Relaxed crystal structures

Cu2MnSnSe4 (I-42m), relaxed in r2SCAN+rVV10:
{"group": "I-42m", "cell": {"a": 5.735, "c": 11.355}, "sites": [["Mn", "2a", 0, 0, 0], ["Sn", "2b", 0, 0, 0.5], ["Cu", "4d", 0, 0.5, 0.25], ["Se", "8i", 0.2463, 0.2463, 0.1365]]}

MnRh2Se4 (Fd-3m), relaxed in r2SCAN+rVV10:
{"group": "Fd-3m", "origin": 2, "cell": {"a": 10.467}, "sites": [["Rh", "16c", 0, 0, 0], ["Mn", "8b", 0.375, 0.375, 0.375], ["Se", "32e", 0.2372, 0.2372, 0.2372]]}

MnIr2Se4 (Fd-3m), relaxed in r2SCAN+rVV10:
{"group": "Fd-3m", "origin": 2, "cell": {"a": 10.519}, "sites": [["Ir", "16c", 0, 0, 0], ["Mn", "8b", 0.375, 0.375, 0.375], ["Se", "32e", 0.2362, 0.2362, 0.2362]]}

Co2MnSe4 (Fd-3m), relaxed in r2SCAN+rVV10:
{"group": "Fd-3m", "origin": 2, "cell": {"a": 10.133}, "sites": [["Co", "16c", 0, 0, 0], ["Mn", "8b", 0.375, 0.375, 0.375], ["Se", "32e", 0.2351, 0.2351, 0.2351]]}

MnRh2TeSe3 (R-3m), relaxed in r2SCAN+rVV10:
{"group": "R-3m", "cell": {"a": 7.558, "c": 18.257}, "sites": [["Rh", "3a", 0, 0, 0], ["Rh", "9d", 0.5, 0, 0.5], ["Mn", "6c", 0, 0, 0.3936], ["Te", "6c", 0, 0, 0.2476], ["Se", "18h", 0.1461, -0.1461, 0.09]]}

MnPtRh2Se6 (R-3), relaxed in r2SCAN+rVV10:
{"group": "R-3", "cell": {"a": 6.483, "c": 16.587}, "sites": [["Pt", "3a", 0, 0, 0], ["Mn", "3b", 0, 0, 0.5], ["Rh", "6c", 0, 0, 0.3328], ["Se", "18f", 0.3318, 0.0024, 0.2558]]}

BaLa2MnSe5 (I4/mcm), relaxed in r2SCAN+rVV10:
{"group": "I4/mcm", "cell": {"a": 8.275, "c": 14.382}, "sites": [["Ba", "4a", 0, 0, 0.25], ["La", "8h", 0.1591, 0.6591, 0], ["Mn", "4b", 0, 0.5, 0.25], ["Se", "4c", 0, 0, 0], ["Se", "16l", 0.1545, 0.6545, 0.6358]]}

Li2MnSnSe4 (Pmn21), relaxed in r2SCAN+rVV10:
{"group": "Pmn2_1", "cell": {"a": 8.191, "b": 7.241, "c": 6.757}, "sites": [["Li", "4b", 0.252, 0.3305, 0], ["Mn", "2a", 0, 0.842, -0.0038], ["Sn", "2a", 0, 0.1641, 0.5002], ["Se", "2a", 0, 0.8362, 0.3715], ["Se", "2a", 0, 0.1713, 0.876], ["Se", "4b", 0.2505, 0.3362, 0.3761]]}

MnRh2Se4 (C2/m), relaxed in r2SCAN+rVV10:
{"group": "I2/m", "cell": {"a": 6.501, "b": 3.736, "c": 11.196, "beta": 89.9}, "sites": [["Mn", "2a", 0, 0, 0], ["Rh", "4i", -0.0082, 0, 0.2521], ["Se", "4i", 0.3294, 0, 0.3653], ["Se", "4i", 0.3346, 0, 0.8645]]}

MnRh2Se4 (Cm), relaxed in r2SCAN+rVV10:
{"group": "Im", "cell": {"a": 6.285, "b": 3.673, "c": 11.23, "beta": 92.4}, "sites": [["Rh", "2a", 0, 0, 0], ["Mn", "2a", -0.0485, 0, 0.2521], ["Rh", "2a", 0.0217, 0, 0.7236], ["Se", "2a", 0.3421, 0, 0.3568], ["Se", "2a", 0.651, 0, 0.625], ["Se", "2a", 0.3172, 0, 0.8779], ["Se", "2a", 0.6408, 0, 0.0975]]}
